Relaxed crystal structures

Sr2Sn(Se4)(OH)6·6H2O (P-1), relaxed in r2SCAN+rVV10:
{"group": "P-1", "cell": {"a": 5.903, "b": 8.369, "c": 9.375, "alpha": 96.87, "beta": 104.97, "gamma": 110.17}, "sites": [["Sr", "2i", 0.3358, 0.7035, 0.9626], ["Sn", "1a", 0, 0, 0], ["O", "2i", 0.1266, 0.8437, 0.1277], ["O", "2i", 0.1446, 0.6363, 0.665], ["O", "2i", 0.1592, 0.4954, 0.1374], ["O", "2i", 0.2584, 0.9888, 0.8928], ["O", "2i", 0.2895, 0.2256, 0.1421], ["O", "2i", 0.3052, 0.3822, 0.8575], ["H", "2i", 0.0126, 0.3559, 0.3925], ["H", "2i", 0.1338, 0.2997, 0.8532], ["H", "2i", 0.2175, 0.9053, 0.2329], ["H", "2i", 0.205, 0.9813, 0.7845], ["H", "2i", 0.2235, 0.3997, 0.1384], ["H", "2i", 0.2376, 0.5644, 0.2416], ["H", "2i", 0.2529, 0.6586, 0.6009], ["H", "2i", 0.3158, 0.2311, 0.2501], ["H", "2i", 0.3081, 0.3681, 0.7531], ["Se", "2i", 0.215, 0.0087, 0.5155], ["Se", "2i", 0.4105, 0.3062, 0.5213]]}

Sr2Cu(OH)6 (P21/c), relaxed in r2SCAN+rVV10:
{"group": "P2_1/n", "cell": {"a": 5.984, "b": 5.753, "c": 8.094, "beta": 89.48}, "sites": [["Cu", "2a", 0, 0, 0], ["Sr", "4e", 1.0099, 0.5542, 0.2556], ["O", "4e", 0.0784, 1.0088, 0.2349], ["O", "4e", 0.7151, 0.8368, 0.0407], ["O", "4e", 0.7649, 0.3588, 0.0512], ["H", "4e", 0.9483, -0.0108, 0.3073], ["H", "4e", 0.7288, 0.6694, 0.0215], ["H", "4e", 0.6537, 0.342, 0.9664]]}

Sr2CuWO6 (I4/m), relaxed in r2SCAN+rVV10:
{"group": "I4/m", "cell": {"a": 5.376, "c": 8.492}, "sites": [["Cu", "2a", 0, 0, 0], ["W", "2b", 0, 0, 0.5], ["Sr", "4d", 0, 0.5, 0.25], ["O", "4e", 0, 0, 0.2741], ["O", "8h", 0.2055, 0.3003, 0]]}

Sr2YRuO6 (P21/c), relaxed in r2SCAN+rVV10:
{"group": "P2_1/n", "cell": {"a": 5.752, "b": 5.788, "c": 8.144, "beta": 89.64}, "sites": [["Ru", "2a", 0, 0, 0], ["Y", "2d", 0, 0, 0.5], ["Sr", "4e", 0.9925, 0.5339, 0.2492], ["O", "4e", 0.0729, 0.9828, 0.2334], ["O", "4e", 0.7313, 0.8005, 0.0378], ["O", "4e", 0.8035, 0.2705, 0.0394]]}

Sr2ScOsO6 (P21/c), relaxed in r2SCAN+rVV10:
{"group": "P2_1/n", "cell": {"a": 5.65, "b": 5.629, "c": 7.958, "beta": 89.92}, "sites": [["Os", "2a", 0, 0, 0], ["Sc", "2d", 0, 0, 0.5], ["Sr", "4e", 0.9973, 0.5159, 0.2496], ["O", "4e", 0.0503, 0.9948, 0.2427], ["O", "4e", 0.7348, 0.78, 0.0261], ["O", "4e", 0.7808, 0.2662, 0.0261]]}

Sr2MgIrO6 (I4/m), relaxed in r2SCAN+rVV10:
{"group": "I4/m", "cell": {"a": 5.534, "c": 7.909}, "sites": [["Sr", "4d", 0, 0.5, 0.25], ["Mg", "2a", 0, 0, 0], ["Ir", "2b", 0, 0, 0.5], ["O", "4e", 0, 0, 0.2571], ["O", "8h", 0.2238, 0.2906, 0]]}

LiSr3OsO6 (R-3c), relaxed in r2SCAN+rVV10:
{"group": "R-3c", "cell": {"a": 9.634, "c": 11.084}, "sites": [["Sr", "18e", 0.3578, 0, 0.25], ["Li", "6a", 0, 0, 0.25], ["Os", "6b", 0, 0, 0], ["O", "36f", 0.1744, 0.0216, 0.1057]]}

KSrTiOsO6 (F-43m), relaxed in r2SCAN+rVV10:
{"group": "F-43m", "cell": {"a": 7.798}, "sites": [["Os", "4a", 0, 0, 0], ["Ti", "4b", 0.5, 0.5, 0.5], ["Sr", "4c", 0.25, 0.25, 0.25], ["K", "4d", 0.75, 0.75, 0.75], ["O", "24f", 0.2494, 0, 0]]}

Sr2PdWO6 (P21/c), relaxed in r2SCAN+rVV10:
{"group": "P2_1/n", "cell": {"a": 5.674, "b": 5.725, "c": 8.026, "beta": 90.06}, "sites": [["W", "2a", 0, 0, 0], ["Pd", "2d", 0, 0, 0.5], ["Sr", "4e", 0.9931, 0.5379, 0.2512], ["O", "4e", 0.0733, 0.9817, 0.2327], ["O", "4e", 0.7293, 0.8055, 0.036], ["O", "4e", 0.8089, 0.2714, 0.0399]]}

KSrTiRuO6 (F-43m), relaxed in r2SCAN+rVV10:
{"group": "F-43m", "cell": {"a": 7.778}, "sites": [["Ru", "4a", 0, 0, 0], ["Ti", "4b", 0.5, 0.5, 0.5], ["Sr", "4c", 0.25, 0.25, 0.25], ["K", "4d", 0.75, 0.75, 0.75], ["O", "24f", 0.2493, 0, 0]]}

NaSrTiRuO6 (C2/m), relaxed in r2SCAN+rVV10:
{"group": "C2/m", "cell": {"a": 7.672, "b": 7.74, "c": 7.717, "beta": 90.03}, "sites": [["Na", "4g", 0, 0.2495, 0], ["Sr", "4h", 0, 0.2494, 0.5], ["Ti", "4i", 0.2502, 0, 0.2345], ["Ru", "4i", 0.251, 0, 0.7519], ["O", "4i", 0.0006, 0, 0.7808], ["O", "4i", 0.2207, 0, 0.5018], ["O", "4i", 0.2876, 0, 0.9982], ["O", "4i", 0.4999, 0, 0.2851], ["O", "8j", 0.2494, 0.2504, 0.2527]]}

NaSrTiRuO6 (I-4), relaxed in r2SCAN+rVV10:
{"group": "I-4", "cell": {"a": 5.427, "c": 7.749}, "sites": [["Ru", "2a", 0, 0, 0], ["Ti", "2b", 0, 0, 0.5], ["Na", "2c", 0, 0.5, 0.25], ["Sr", "2d", 0, 0.5, 0.75], ["O", "4e", 0, 0, 0.2493], ["O", "8g", 0.2152, 0.2836, 0.0039]]}

KSrTaTcO6 (F-43m), relaxed in r2SCAN+rVV10:
{"group": "F-43m", "cell": {"a": 7.936}, "sites": [["Tc", "4a", 0, 0, 0], ["Ta", "4b", 0.5, 0.5, 0.5], ["Sr", "4c", 0.25, 0.25, 0.25], ["K", "4d", 0.75, 0.75, 0.75], ["O", "24f", 0.2511, 0, 0]]}

BaSrTaMoO6 (F-43m), relaxed in r2SCAN+rVV10:
{"group": "F-43m", "cell": {"a": 8.113}, "sites": [["Mo", "4a", 0, 0, 0], ["Ta", "4b", 0.5, 0.5, 0.5], ["Sr", "4c", 0.25, 0.25, 0.25], ["Ba", "4d", 0.75, 0.75, 0.75], ["O", "24f", 0.2554, 0, 0]]}

BaSrNbMoO6 (I-4), relaxed in r2SCAN+rVV10:
{"group": "I-4", "cell": {"a": 5.73, "c": 8.094}, "sites": [["Mo", "2a", 0, 0, 0], ["Nb", "2b", 0, 0, 0.5], ["Ba", "2c", 0, 0.5, 0.25], ["Sr", "2d", 0, 0.5, 0.75], ["O", "4e", 0, 0, 0.2535], ["O", "8g", 0.2469, 0.2615, -0.0015]]}

BaSr3Nb2Mo2O12 (P-4), relaxed in r2SCAN+rVV10:
{"group": "P-4", "cell": {"a": 5.689, "c": 8.086}, "sites": [["Ba", "1a", 0, 0, 0], ["Sr", "1b", 0, 0, 0.5], ["Sr", "1c", 0.5, 0.5, 0], ["Sr", "1d", 0.5, 0.5, 0.5], ["Mo", "2g", 0, 0.5, 0.7492], ["Nb", "2g", 0, 0.5, 0.253], ["O", "2g", 0, 0.5, 0.0049], ["O", "2g", 0, 0.5, 0.4979], ["O", "4h", 0.2279, 0.781, 0.743], ["O", "4h", 0.7149, 0.7235, 0.7486]]}

Sr2NbMoO6 (I4/m), relaxed in r2SCAN+rVV10:
{"group": "I4/m", "cell": {"a": 5.642, "c": 8.082}, "sites": [["Sr", "4d", 0, 0.5, 0.25], ["Nb", "2a", 0, 0, 0], ["Mo", "2b", 0, 0, 0.5], ["O", "4e", 0, 0, 0.2465], ["O", "8h", 0.2031, 0.2875, 0]]}

Sr2NbMoO6 (P21/c), relaxed in r2SCAN+rVV10:
{"group": "P2_1/n", "cell": {"a": 5.666, "b": 5.66, "c": 8.022, "beta": 89.95}, "sites": [["Nb", "2a", 0, 0, 0], ["Mo", "2d", 0, 0, 0.5], ["Sr", "4e", 0.9984, 0.519, 0.2503], ["O", "4e", 0.0467, 0.9932, 0.2461], ["O", "4e", 0.724, 0.7855, 0.0239], ["O", "4e", 0.7861, 0.2767, 0.0243]]}

Sr2NbMoO6 (I4/m), relaxed in HSE06+D3:
{"group": "I4/m", "cell": {"a": 5.597, "c": 8.037}, "sites": [["Sr", "4d", 0, 0.5, 0.25], ["Nb", "2a", 0, 0, 0], ["Mo", "2b", 0, 0, 0.5], ["O", "4e", 0, 0, 0.2449], ["O", "8h", 0.1995, 0.2885, 0]]}

Sr2NbMoO6 (P4/mbm), relaxed in r2SCAN+rVV10:
{"group": "P4/mbm", "cell": {"a": 5.647, "c": 8.032}, "sites": [["Mo", "2a", 0, 0, 0], ["Nb", "2b", 0, 0, 0.5], ["Sr", "4f", 0, 0.5, 0.2349], ["O", "4e", 0, 0, 0.2558], ["O", "4g", 0.2388, 0.7388, 0], ["O", "4h", 0.292, 0.792, 0.5]]}

Sr2NbMoO6 (P63/mmc), relaxed in r2SCAN+rVV10:
{"group": "P6_3/mmc", "cell": {"a": 5.696, "c": 18.619}, "sites": [["Sr", "2a", 0, 0, 0], ["Sr", "2d", "1/3", "2/3", 0.75], ["Sr", "4f", "1/3", "2/3", 0.1445], ["Mo", "4e", 0, 0, 0.1841], ["Nb", "4f", "1/3", "2/3", 0.5624], ["O", "6g", 0.5, 0, 0], ["O", "6h", 0.1691, 0.3382, 0.25], ["O", "12k", 0.8305, 0.661, 0.1219]]}
